Relaxed structures from a DFT study of randomly placed Si vacancies in TiSi2 (Fddd); 6.2 per 100 lattice sites, or 9% of the Si sites

They can include metastable forms, forms that only their symmetry keeps from distorting, and reference structures, such as a clean host or a free molecule. Many lattices were held, and may come from another functional. Learned potentials proposed many of the starting structures, and made any amorphous part.

A periodic cell (127 Si and 70 Ti atoms), relaxed in PBEsol with the lattice free:
197
Lattice="-4.6878 -12.1451 4.3208 4.7353 3.9624 12.7675 -11.9181 8.1382 4.2171" pbc="T T T"
Si -3.593 0.698 2.111
Si -1.154 -3.319 2.151
Ti -3.536 -2.006 2.154
Si -1.165 -0.661 2.154
Ti 0.089 0.039 4.224
Si -2.462 1.421 4.179
Si -4.803 2.784 4.21
Ti -7.134 4.087 4.222
Si -9.536 5.432 4.221
Si -4.656 -10.771 4.323
Ti -4.711 -8.081 4.302
Si -2.376 -6.766 4.271
Si -4.738 -5.33 4.283
Ti -7.213 -4.01 4.303
Ti -2.345 -4.005 4.299
Si -4.725 -2.661 4.304
Si -7.188 -1.33 4.265
Si -2.33 -1.29 4.301
Ti -4.759 0.01 4.27
Si -7.108 1.362 4.273
Si -9.512 2.758 4.27
Si -1.528 0.477 6.142
Ti -10.628 -1.99 6.336
Si -10.688 0.752 6.347
Si -8.408 4.839 6.289
Ti -5.878 -10.083 6.423
Si -8.277 -8.776 6.441
Si -5.885 -7.399 6.438
Si -10.622 -7.311 6.421
Ti -3.569 -6.027 6.405
Si -1.192 -4.784 6.42
Si -5.941 -4.718 6.418
Si -3.551 -3.222 6.417
Ti -1.097 -2.061 6.412
Ti -5.967 -1.99 6.393
Si -13.048 -0.662 6.387
Si -8.317 -0.662 6.361
Si -5.888 0.722 6.4
Ti 1.196 1.957 6.369
Ti -13.066 2.07 6.376
Ti -8.256 2.143 6.408
Ti -3.634 2.101 6.366
Si -1.227 3.304 6.38
Si -10.704 3.426 6.386
Si -3.656 4.757 6.405
Ti -10.664 6.196 6.358
Ti -8.303 -6.031 6.454
Si -10.598 -4.689 6.499
Si -8.341 -3.324 6.53
Ti -6.047 5.953 6.451
Ti -2.51 -8.143 8.426
Si -4.658 -1.294 8.436
Si -9.322 6.795 8.449
Si -4.761 -6.774 8.536
Si -2.385 -5.388 8.544
Ti -14.21 -3.998 8.542
Ti -4.744 -4.022 8.548
Si -11.851 -2.656 8.464
Si -2.344 -2.707 8.506
Si -9.464 -1.262 8.521
Si 0.073 -1.325 8.527
Ti -7.122 0.044 8.479
Ti -2.35 -0.022 8.486
Ti -11.844 0.054 8.491
Si -4.749 1.343 8.508
Si -9.516 1.359 8.45
Si -2.362 2.672 8.498
Si -11.898 2.779 8.508
Ti -0.034 3.972 8.513
Ti -9.459 4.091 8.502
Si -2.398 5.321 8.52
Si -11.85 5.446 8.47
Si -4.774 -9.419 8.618
Ti -7.123 -8.05 8.591
Si -9.492 -6.725 8.63
Si -11.811 -5.306 8.604
Si -7.155 -5.314 8.593
Si -7.095 -2.669 8.574
Si -14.21 -1.28 8.574
Si 2.236 2.579 8.62
Si -7.118 2.741 8.623
Ti -4.786 4.089 8.57
Ti -9.548 -3.905 8.724
Si -5.818 -0.772 10.495
Si -15.348 -3.078 10.635
Ti -3.539 -2.073 10.639
Ti 1.217 -2.129 10.644
Si -1.127 -0.739 10.603
Si -3.532 0.633 10.629
Si 1.199 0.617 10.635
Si -13.19 0.69 10.569
Ti -10.779 1.911 10.608
Ti -1.178 1.944 10.626
Si -8.353 3.197 10.636
Si -3.589 3.28 10.645
Si -10.679 4.704 10.621
Si -1.211 4.676 10.637
Ti -8.219 5.999 10.583
Ti -3.623 6.018 10.636
Si -10.668 7.411 10.576
Si -8.243 8.747 10.597
Si -3.539 -7.458 10.669
Ti -1.203 -6.188 10.657
Ti -5.942 -6.103 10.693
Si -3.558 -4.804 10.67
Si -12.905 -4.593 10.685
Si -1.174 -3.426 10.656
Si -5.945 -3.314 10.704
Ti -12.801 -1.889 10.689
Ti -8.217 -1.775 10.705
Ti -5.982 1.843 10.7
Si 1.152 3.259 10.659
Si -5.961 4.577 10.729
Si -8.358 -4.634 10.762
Ti -11.689 -3.68 12.708
Si -14.188 -2.649 12.749
Ti -9.782 -0.225 12.748
Ti -4.759 -0.106 12.708
Si -7.367 0.901 12.703
Si -12.012 1.242 12.719
Si -9.542 2.549 12.714
Ti -11.887 4.042 12.742
Si -9.478 5.314 12.725
Si -0.017 5.307 12.744
Si -7.091 6.7 12.746
Si -2.387 6.722 12.746
Ti -9.48 8.076 12.711
Si -7.142 9.359 12.749
Si -2.329 -6.928 12.801
Si 0.014 -5.482 12.795
Si -4.701 -5.431 12.814
Si -9.52 -5.261 12.81
Ti -7.03 -4.115 12.841
Ti -2.35 -4.121 12.804
Si -4.74 -2.776 12.795
Si 0.028 -2.812 12.783
Si -2.322 -1.4 12.757
Ti 0.018 -0.082 12.798
Si -2.36 1.245 12.776
Si 2.375 1.233 12.775
Si -4.767 2.609 12.77
Si -0.018 2.637 12.799
Ti -7.169 3.869 12.795
Ti -2.397 3.969 12.772
Ti 2.374 3.977 12.775
Si -4.803 5.303 12.773
Ti -4.761 8.032 12.75
Si -9.196 -2.731 12.879
Si -12.312 -1.16 13.407
Si -6.062 0.625 14.749
Si -3.516 -0.806 14.835
Ti -3.515 -6.161 14.936
Si -1.156 -4.83 14.936
Si 1.212 -3.443 14.911
Ti -1.153 -2.099 14.92
Si 1.217 -0.771 14.931
Si -8.305 -0.749 14.858
Si -10.776 0.584 14.899
Si -1.186 0.616 14.943
Ti -3.62 1.869 14.917
Ti -8.379 1.953 14.881
Si -5.956 3.217 14.91
Si -10.728 3.283 14.868
Si -1.226 3.272 14.919
Si -8.334 4.67 14.88
Si -3.591 4.672 14.899
Ti -5.959 6.005 14.919
Ti -1.215 5.997 14.862
Si -8.33 7.326 14.86
Si -3.585 7.335 14.881
Si -5.963 8.724 14.88
Ti -8.332 10.073 14.883
Si -1.132 -7.478 14.958
Si -5.871 -4.799 14.958
Si -8.203 -3.427 14.979
Si -3.533 -3.377 14.95
Ti -10.579 -2.179 14.984
Ti -5.877 -1.986 14.954
Ti -11.91 -0.114 17.035
Ti -7.032 -0.05 17.047
Si -9.523 1.25 17.017
Si -7.117 2.624 16.994
Ti -9.516 3.972 17.006
Ti -4.78 3.966 17.005
Si -7.16 5.302 17.015
Si -9.526 6.723 17.001
Ti -7.157 8.042 17.008
Si -7.158 10.794 16.999
Si -2.346 -5.423 17.069
Ti -4.704 -4.093 17.076
Si -7.011 -2.727 17.1
Si -2.396 -2.74 17.064
Si -9.433 -1.379 17.053
Ti -8.277 -2.066 19.212
Si -10.663 -0.738 19.167
Si -8.298 0.661 19.153
Ti -10.681 1.984 19.153

A periodic cell (127 Si and 70 Ti atoms), relaxed in PBEsol with the lattice free:
197
Lattice="-4.6774 -12.1334 4.3156 4.7388 3.9596 12.7697 -11.9126 8.1379 4.2107" pbc="T T T"
Si -1.136 -3.307 2.148
Ti -3.524 -1.995 2.146
Si -1.136 -0.638 2.128
Si -3.549 0.733 2.145
Ti -4.765 0.01 4.242
Ti 0.084 0.053 4.239
Si -4.8 2.765 4.181
Ti -7.127 4.091 4.219
Si -9.521 5.434 4.225
Si -4.648 -10.75 4.328
Ti -4.7 -8.064 4.299
Si -2.364 -6.754 4.259
Si -4.726 -5.326 4.275
Ti -7.197 -4.017 4.285
Ti -2.327 -4.013 4.28
Si -4.72 -2.683 4.275
Si -7.173 -1.339 4.251
Si -2.306 -1.274 4.258
Si -2.375 1.349 4.292
Si -7.118 1.374 4.252
Si -9.502 2.762 4.259
Ti -10.606 -1.969 6.344
Si -8.29 -0.653 6.345
Si -3.399 -0.507 6.322
Si -10.659 0.767 6.345
Si -5.917 0.801 6.345
Ti 1.354 2.05 6.343
Si -8.39 4.857 6.29
Ti -5.868 -10.056 6.435
Si -8.264 -8.756 6.431
Si -5.885 -7.381 6.432
Si -10.608 -7.299 6.412
Ti -8.288 -6.008 6.448
Ti -3.557 -6.031 6.395
Si -1.175 -4.767 6.408
Si -5.93 -4.698 6.415
Si -3.522 -3.293 6.396
Ti -1.121 -2 6.385
Ti -5.893 -1.938 6.374
Si -13.029 -0.648 6.385
Ti -13.045 2.081 6.364
Ti -8.252 2.166 6.395
Ti -3.668 2.174 6.356
Si -1.219 3.288 6.384
Si -10.683 3.438 6.382
Si -3.631 4.82 6.398
Ti -10.653 6.209 6.361
Si -10.577 -4.669 6.496
Si -8.314 -3.292 6.506
Ti -6.03 5.959 6.455
Ti -2.528 -8.145 8.397
Si -4.602 -1.299 8.425
Ti -7.07 0.067 8.442
Si -4.758 -6.741 8.527
Si -2.37 -5.39 8.535
Ti -14.187 -3.982 8.541
Ti -4.719 -4 8.544
Si -2.297 -2.716 8.504
Si -11.837 -2.642 8.465
Si 0.085 -1.347 8.518
Si -9.419 -1.22 8.531
Ti -11.821 0.065 8.481
Ti -2.253 0.054 8.481
Si -9.477 1.369 8.457
Si -4.739 1.403 8.492
Si -2.35 2.689 8.493
Si -11.874 2.788 8.499
Ti -0.01 3.964 8.509
Ti -9.449 4.105 8.503
Si -2.366 5.328 8.522
Si -11.838 5.442 8.474
Si -9.324 6.811 8.463
Ti -7.108 -8.043 8.589
Si -9.48 -6.701 8.618
Si -11.784 -5.28 8.602
Si -7.143 -5.283 8.588
Si -7.065 -2.64 8.552
Si -14.193 -1.263 8.577
Si -7.098 2.771 8.606
Ti -4.754 4.107 8.565
Si -4.794 -9.461 8.674
Ti -9.519 -3.871 8.714
Si 2.252 2.56 8.657
Si -5.764 -0.729 10.458
Si -13.179 0.704 10.55
Si -3.547 -7.401 10.645
Si -15.33 -3.046 10.626
Ti -3.498 -2.055 10.615
Ti 1.239 -2.128 10.642
Si -1.091 -0.725 10.602
Si -3.502 0.649 10.597
Si 1.214 0.618 10.637
Ti -10.766 1.91 10.6
Ti -1.156 1.958 10.63
Si -8.343 3.181 10.626
Si -3.579 3.286 10.645
Si -10.68 4.741 10.619
Si -1.188 4.681 10.633
Ti -8.218 5.984 10.584
Ti -3.6 6.016 10.627
Si -10.699 7.475 10.589
Si -8.196 8.709 10.622
Ti -1.188 -6.19 10.65
Ti -5.92 -6.081 10.682
Si -3.536 -4.784 10.663
Si -12.876 -4.571 10.689
Si -1.15 -3.421 10.651
Si -5.915 -3.272 10.69
Ti -12.778 -1.857 10.683
Ti -8.151 -1.686 10.716
Ti -5.967 1.854 10.681
Si 1.165 3.267 10.668
Si -5.952 4.585 10.717
Si -8.335 -4.585 10.757
Ti -11.657 -3.65 12.705
Si -14.142 -2.669 12.707
Si -2.297 -1.397 12.745
Ti -4.731 -0.112 12.681
Si -7.377 0.865 12.667
Si -12.009 1.234 12.699
Si -9.531 2.543 12.71
Ti -11.867 4.029 12.736
Si -9.457 5.296 12.725
Si -7.072 6.682 12.735
Si -2.375 6.72 12.733
Ti -4.748 8.024 12.745
Ti -9.467 8.069 12.715
Si -2.307 -6.92 12.797
Si 0.031 -5.48 12.796
Si -4.673 -5.415 12.808
Si -9.493 -5.231 12.811
Ti -6.994 -4.075 12.832
Ti -2.323 -4.113 12.8
Si -4.694 -2.773 12.783
Si 0.05 -2.812 12.78
Ti -9.799 -0.233 12.757
Ti 0.04 -0.08 12.797
Si -2.345 1.242 12.768
Si 2.39 1.234 12.778
Si -4.756 2.596 12.758
Si 0.004 2.64 12.799
Ti -7.154 3.855 12.785
Ti -2.381 3.968 12.766
Ti 2.382 3.981 12.779
Si -4.79 5.298 12.762
Si 0.004 5.302 12.753
Si -7.115 9.349 12.753
Si -9.163 -2.712 12.857
Si -12.392 -1.124 13.546
Si -6.056 0.621 14.714
Si -3.498 -0.809 14.814
Ti -1.212 5.998 14.847
Ti -3.492 -6.153 14.931
Si -5.847 -4.79 14.945
Si -1.136 -4.826 14.936
Si -3.509 -3.375 14.94
Si 1.23 -3.439 14.908
Ti -1.136 -2.098 14.911
Ti -5.852 -1.981 14.94
Si 1.232 -0.767 14.923
Si -8.29 -0.742 14.859
Si -10.75 0.6 14.908
Si -1.17 0.614 14.932
Ti -8.357 1.948 14.869
Ti -3.609 1.859 14.906
Si -5.941 3.204 14.903
Si -10.706 3.281 14.861
Si -1.213 3.275 14.899
Si -8.308 4.663 14.874
Si -3.581 4.659 14.884
Ti -5.942 5.998 14.91
Si -8.305 7.317 14.854
Si -3.571 7.328 14.876
Si -5.941 8.718 14.877
Ti -8.305 10.067 14.888
Si -1.112 -7.473 14.957
Si -8.184 -3.424 14.965
Ti -10.55 -2.163 14.977
Ti -11.888 -0.111 17.031
Ti -7.004 -0.041 17.04
Si -9.499 1.255 17.016
Si -7.099 2.627 16.999
Ti -9.494 3.972 16.999
Ti -4.764 3.958 16.999
Si -7.138 5.298 17.012
Si -9.504 6.723 16.996
Ti -7.137 8.042 17.005
Si -7.135 10.79 16.997
Si -2.33 -5.413 17.071
Ti -4.686 -4.076 17.068
Si -6.995 -2.718 17.092
Si -2.378 -2.737 17.06
Si -9.412 -1.377 17.053
Ti -10.655 1.993 19.149
Ti -8.249 -2.053 19.209
Si -10.633 -0.726 19.163
Si -8.268 0.673 19.153

A periodic cell (127 Si and 70 Ti atoms), relaxed in PBEsol with the lattice free:
197
Lattice="-11.8667 -4.0416 0.0223 2.3784 -12.1864 8.5515 -2.4 8.0916 12.7865" pbc="T T T"
Ti -10.707 -6.09 2.15
Si -8.33 -4.784 2.146
Si -1.226 -3.372 2.143
Si -10.707 -3.35 2.143
Ti -8.352 -2.043 2.142
Ti -3.625 -2.018 2.108
Si -5.999 -0.742 2.131
Si -1.206 -0.706 2.103
Si -5.951 -3.333 2.154
Si -2.41 -1.367 4.228
Ti -4.785 -0.005 4.195
Si -2.394 1.303 4.243
Ti -9.527 -8.145 4.303
Si -7.153 -6.816 4.328
Si -9.513 -5.404 4.273
Si -4.716 -5.427 4.294
Si -0.087 -5.431 4.288
Ti -11.885 -4.07 4.276
Ti -7.135 -4.092 4.276
Ti -2.416 -4.068 4.271
Si -4.754 -2.759 4.273
Si -0.02 -2.772 4.279
Si -9.519 -2.738 4.291
Si -11.881 -1.3 4.292
Si -7.155 -1.335 4.287
Si -3.538 -8.778 6.32
Si -3.604 -0.737 6.273
Si -8.268 -11.43 6.445
Ti -10.708 -10.129 6.446
Si 1.195 -8.837 6.421
Si -5.952 -7.46 6.428
Si -10.714 -7.395 6.437
Si -1.216 -7.413 6.416
Ti -8.334 -6.1 6.432
Ti -3.568 -6.1 6.418
Si -10.693 -4.79 6.411
Si -1.27 -4.78 6.407
Si -5.904 -4.748 6.419
Si -8.308 -3.342 6.408
Ti -1.267 -2.076 6.371
Ti -10.714 -2.038 6.425
Ti -5.931 -2.008 6.422
Si -5.934 0.69 6.353
Si -1.234 0.653 6.374
Ti -3.593 1.967 6.379
Si -1.179 3.353 6.377
Ti -5.869 -10.112 6.503
Si -8.325 -8.781 6.482
Si -8.383 -0.642 6.454
Ti -2.534 -0.099 8.448
Ti -0.038 -12.246 8.528
Si -2.403 -10.887 8.543
Si -0.001 -9.476 8.531
Ti -2.398 -8.178 8.535
Si -4.76 -6.841 8.536
Si -0.028 -6.818 8.542
Si -11.818 -5.436 8.469
Si -2.431 -5.385 8.548
Ti -9.494 -4.047 8.537
Ti -4.743 -3.978 8.538
Si -11.941 -2.813 8.541
Si -9.528 -1.299 8.543
Ti -11.902 -0.022 8.549
Si -9.525 1.286 8.542
Si -2.441 2.662 8.515
Ti -4.783 4.047 8.538
Si -9.521 -14.908 8.556
Si -7.133 -13.493 8.557
Ti -4.766 -12.163 8.555
Ti -9.494 -12.138 8.559
Si -7.086 -10.79 8.607
Si -9.517 -9.339 8.573
Ti -7.129 -8.106 8.602
Si -7.157 -5.405 8.558
Ti -0.068 -4.08 8.555
Si -7.103 -2.704 8.559
Ti -7.027 -0.017 8.552
Si -7.08 2.725 8.553
Si -2.307 -2.682 8.667
Si -1.226 -11.524 10.631
Ti -3.604 -10.162 10.649
Si -3.604 -7.464 10.649
Ti -3.652 6.035 10.635
Si -8.331 -12.884 10.688
Si -5.958 -11.476 10.696
Ti 1.172 -10.174 10.676
Ti -8.339 -10.142 10.696
Si -10.69 -8.791 10.688
Si -5.954 -8.832 10.731
Si -1.19 -8.835 10.657
Si -8.335 -7.408 10.719
Si 1.175 -7.412 10.683
Ti -10.643 -6.118 10.675
Ti -5.939 -6.105 10.674
Ti -1.211 -6.082 10.662
Si -8.322 -4.798 10.67
Si -3.587 -4.749 10.67
Si -10.75 -3.411 10.668
Si -5.952 -3.32 10.663
Si -1.196 -3.328 10.723
Ti -8.353 -2.053 10.666
Ti -3.6 -1.988 10.709
Si -10.721 -0.726 10.701
Si -3.542 0.644 10.739
Si -13.094 0.672 10.671
Si -8.348 0.696 10.651
Ti -5.94 1.943 10.685
Ti -10.688 2.019 10.695
Ti -1.223 1.975 10.653
Si -3.643 3.261 10.658
Si -8.255 3.371 10.667
Si -5.978 -0.739 10.776
Ti -7.157 -12.168 12.839
Si -9.499 -10.878 12.834
Si -4.769 -10.861 12.821
Si -7.145 -9.48 12.847
Si -2.388 -9.472 12.78
Ti -0.03 -8.155 12.796
Ti -4.754 -8.138 12.845
Si -7.143 -6.818 12.817
Si -2.383 -6.816 12.78
Si -9.501 -5.391 12.828
Si -4.777 -5.402 12.797
Si -0.016 -5.413 12.807
Ti -11.892 -4.078 12.821
Ti -2.397 -4.075 12.808
Ti -7.138 -4.049 12.81
Si -9.516 -2.709 12.829
Si -4.771 -2.721 12.838
Si -0.019 -2.707 12.788
Si -11.913 -1.353 12.824
Si -7.191 -1.319 12.842
Si -2.369 -1.344 12.831
Ti -9.522 -0.024 12.831
Si -11.899 1.317 12.808
Si -7.182 1.285 12.824
Si -2.377 1.266 12.808
Si -9.497 2.741 12.807
Si -4.81 2.742 12.798
Ti -2.428 4.027 12.781
Ti -11.89 4.054 12.8
Ti -7.136 4.088 12.814
Si -4.789 5.327 12.827
Si -9.462 5.422 12.804
Si -2.417 6.747 12.764
Ti -9.513 -8.135 12.851
Ti -4.782 -0.008 12.879
Si -1.213 -7.455 14.939
Ti -3.58 -6.119 14.881
Si -1.22 -4.802 14.939
Si -3.58 -3.383 14.939
Si -8.341 -3.303 14.932
Ti -10.709 -2.002 14.948
Si -6.077 0.646 14.937
Ti -3.629 1.956 14.923
Si -5.977 3.282 14.942
Ti -10.708 -10.171 14.962
Ti -5.924 -10.145 14.982
Si -8.322 -8.909 14.962
Si -3.541 -8.881 14.953
Si -10.693 -7.437 14.967
Si -5.944 -7.424 14.963
Ti -8.321 -6.104 14.966
Si -10.689 -4.771 14.953
Si -5.958 -4.783 14.953
Ti -1.201 -2.073 14.973
Ti -5.95 -2.036 14.972
Si -13.128 -0.727 14.953
Si -3.565 -0.722 14.971
Si -10.706 0.648 14.973
Si -1.185 0.66 14.957
Ti -8.373 1.988 14.965
Si -4.716 -6.795 17.049
Si -2.44 -5.421 17.043
Ti -7.314 -0.159 17.032
Si -9.484 -9.519 17.079
Ti -7.115 -8.174 17.084
Si -9.492 -6.815 17.098
Si -0.032 -6.844 17.077
Si -11.861 -5.388 17.102
Si -7.123 -5.405 17.099
Ti -4.764 -4.068 17.083
Ti -0.016 -4.097 17.072
Ti -9.497 -4.03 17.086
Si -7.152 -2.759 17.091
Si -2.405 -2.781 17.086
Si -11.834 -2.711 17.11
Si -4.758 -1.202 17.075
Ti -2.354 -0.007 17.088
Si -10.698 -8.856 19.219
Si -8.293 -7.451 19.226
Ti -10.711 -6.139 19.221
Ti -5.876 -6.104 19.208
Si -8.339 -4.794 19.222
Si -1.274 -3.452 19.189
Si -5.927 -3.417 19.23
Ti -3.59 -2.086 19.194

A periodic cell (127 Si and 70 Ti atoms), relaxed in PBEsol with the lattice free:
197
Lattice="-11.8445 -0.0081 -4.2507 -2.3832 -12.1627 8.5181 -2.3812 8.1258 12.8025" pbc="T T T"
Ti -10.61 -2.027 -2.15
Si -10.669 0.761 -2.131
Si -8.352 -0.688 -2.046
Si -11.849 -5.357 -0.018
Ti -9.441 -4.038 -0.013
Si -11.825 -2.745 -0.045
Si -7.095 -2.714 -0.013
Si -9.466 -1.315 0.021
Si -4.762 -1.283 -0.021
Ti -11.828 0.021 -0.009
Ti -2.369 -0.005 0.002
Ti -7.075 0.081 -0.011
Si -9.435 1.368 -0.017
Ti -13.011 -2.058 2.037
Si -13.054 -7.369 2.122
Ti -10.672 -6.08 2.117
Si -8.293 -4.773 2.143
Si -10.718 -3.412 2.117
Ti -8.3 -2.048 2.14
Ti -3.559 -2.036 2.114
Si -10.655 -0.713 2.124
Si -1.161 -0.701 2.115
Si -13.031 0.682 2.127
Si -8.278 0.732 2.105
Si -3.545 0.702 2.147
Ti -10.67 2.018 2.144
Si -5.938 -3.354 2.151
Si -5.943 -0.708 2.152
Ti -5.927 2.044 2.158
Si -13.045 3.34 2.169
Si -11.903 -6.732 4.243
Ti -11.932 -4.095 4.244
Ti -2.343 -4.062 4.237
Si -11.874 -1.346 4.173
Si -2.375 -1.306 4.231
Si -11.906 -9.39 4.286
Ti -9.532 -8.126 4.257
Si -7.152 -6.876 4.285
Si -9.512 -5.368 4.254
Si -4.757 -5.386 4.268
Ti -7.131 -4.047 4.294
Si -9.537 -2.699 4.298
Si -4.737 -2.722 4.26
Si -7.126 -1.311 4.28
Ti -9.46 0.003 4.251
Ti -4.734 0.012 4.278
Si -11.838 1.286 4.288
Si -7.125 1.317 4.283
Si -2.368 1.342 4.271
Si -9.477 2.745 4.283
Si -4.735 2.75 4.274
Ti -11.851 4.054 4.288
Ti -10.615 -10.147 6.338
Ti -6.032 -10.119 6.396
Si -3.577 -8.799 6.391
Si -13.141 -8.704 6.421
Si -8.329 -8.605 6.378
Si -10.685 -7.403 6.408
Si -5.976 -7.419 6.366
Ti -3.578 -6.064 6.362
Ti -13.054 -5.996 6.409
Ti -8.33 -5.972 6.399
Si -10.729 -4.695 6.401
Si -5.942 -4.743 6.428
Si -3.503 -3.407 6.382
Si -8.345 -3.164 6.407
Ti -10.898 -2.036 6.408
Ti -5.884 -2.038 6.398
Si -3.558 -0.754 6.419
Si -10.644 0.633 6.4
Si -5.994 0.667 6.404
Ti -13.025 1.965 6.412
Ti -8.299 2.017 6.413
Ti -3.566 1.996 6.409
Si -5.943 3.304 6.376
Si -10.671 3.356 6.443
Si -8.286 4.742 6.447
Si -13.005 4.759 6.427
Ti -10.674 6.084 6.496
Si -4.82 -6.81 8.441
Si -2.316 -2.698 8.403
Si -2.407 -10.806 8.521
Si -14.24 -9.378 8.527
Si -4.751 -9.395 8.525
Ti -7.14 -8.167 8.518
Ti -11.846 -8.122 8.537
Ti -2.431 -7.968 8.519
Si -9.489 -6.858 8.514
Si -14.249 -6.769 8.531
Si -11.875 -5.357 8.533
Si -7.123 -5.389 8.545
Ti -9.487 -4.062 8.532
Si -7.087 -2.698 8.535
Si -9.497 -1.334 8.505
Ti -11.869 -0.02 8.537
Ti -2.337 -0.037 8.529
Si -9.433 1.239 8.534
Si -14.222 1.285 8.517
Si -4.777 1.261 8.548
Si -2.383 2.697 8.541
Si -11.839 2.802 8.529
Ti -4.79 4.02 8.536
Ti -14.229 4.068 8.523
Si -7.18 5.419 8.525
Si -14.171 6.754 8.529
Si -7.087 -10.869 8.598
Ti -4.643 -4.148 8.568
Ti -14.205 -4.036 8.584
Si -11.904 -2.725 8.619
Si -4.711 -1.368 8.605
Si -14.187 -1.339 8.607
Ti -7.099 -0.06 8.554
Ti -9.372 3.912 8.559
Si -2.376 5.363 8.561
Si -8.322 -7.423 10.634
Si -5.862 -3.233 10.643
Ti -3.297 -2.172 10.645
Si -13.014 3.384 10.643
Si -10.594 4.749 10.65
Si -5.991 4.761 10.646
Ti -8.345 6.185 10.629
Ti -3.577 -10.104 10.655
Si -10.673 -8.823 10.695
Si -5.878 -8.758 10.654
Si -13.057 -7.407 10.659
Ti -10.669 -6.075 10.66
Ti -5.918 -6.064 10.663
Si -13.046 -4.758 10.711
Si -8.297 -4.746 10.671
Si -10.672 -3.343 10.674
Ti -8.292 -2.022 10.665
Si -10.654 -0.713 10.662
Si -3.561 0.571 10.658
Si -13.029 0.713 10.683
Si -8.216 0.676 10.688
Ti -10.641 2.01 10.651
Ti -5.933 2.052 10.655
Si -8.257 3.337 10.731
Si -3.558 3.35 10.659
Ti -3.587 6.111 10.663
Si -5.994 7.46 10.684
Si -3.595 -4.864 10.795
Ti -13.044 -2.031 10.759
Ti -9.499 -8.078 12.798
Ti -4.739 -8.077 12.793
Si -11.876 -6.772 12.824
Si -7.125 -6.771 12.779
Si -14.231 -5.387 12.842
Si -4.763 -5.382 12.836
Si -9.506 -5.347 12.815
Ti -11.86 -4.033 12.816
Ti -7.104 -4.018 12.781
Si -14.257 -2.72 12.835
Si -9.485 -2.704 12.795
Si -4.734 -2.682 12.757
Si -11.85 -1.304 12.834
Si -7.115 -1.277 12.81
Ti -14.232 0.025 12.812
Ti -9.49 0.04 12.803
Ti -4.765 0.008 12.79
Si -7.094 1.329 12.806
Si -11.843 1.356 12.806
Si -4.762 2.746 12.783
Si -9.465 2.766 12.809
Ti -7.114 4.085 12.833
Si -4.758 5.394 12.777
Si -5.951 -7.413 14.929
Ti -8.31 -6.106 14.925
Si -10.71 -4.802 14.947
Si -5.967 -4.761 14.939
Si -13.069 -3.374 14.932
Si -3.579 -3.354 14.939
Si -8.328 -3.348 14.942
Ti -10.665 -2.017 14.942
Ti -5.937 -2.039 14.943
Si -13.079 -0.7 14.943
Si -8.29 -0.732 14.911
Si -3.569 -0.698 14.929
Si -5.923 0.693 14.946
Ti -3.554 2.031 14.887
Si -5.93 3.36 14.938
Si -3.559 4.773 14.897
Ti -3.571 -6.081 14.954
Si -15.427 -4.754 14.959
Ti -15.441 -2.001 14.957
Si -10.665 0.68 14.963
Ti -8.311 2.013 14.953
Si -11.92 -2.768 16.969
Si -7.175 -5.377 17.062
Ti -14.25 -4.012 17.076
Ti -9.552 -4.02 17.061
Ti -4.786 -4.045 17.073
Si -7.221 -2.664 17.057
Si -4.775 -1.296 17.067
Ti -7.129 0.03 17.065
Si -4.722 1.395 17.07
Si -5.983 -3.311 19.183
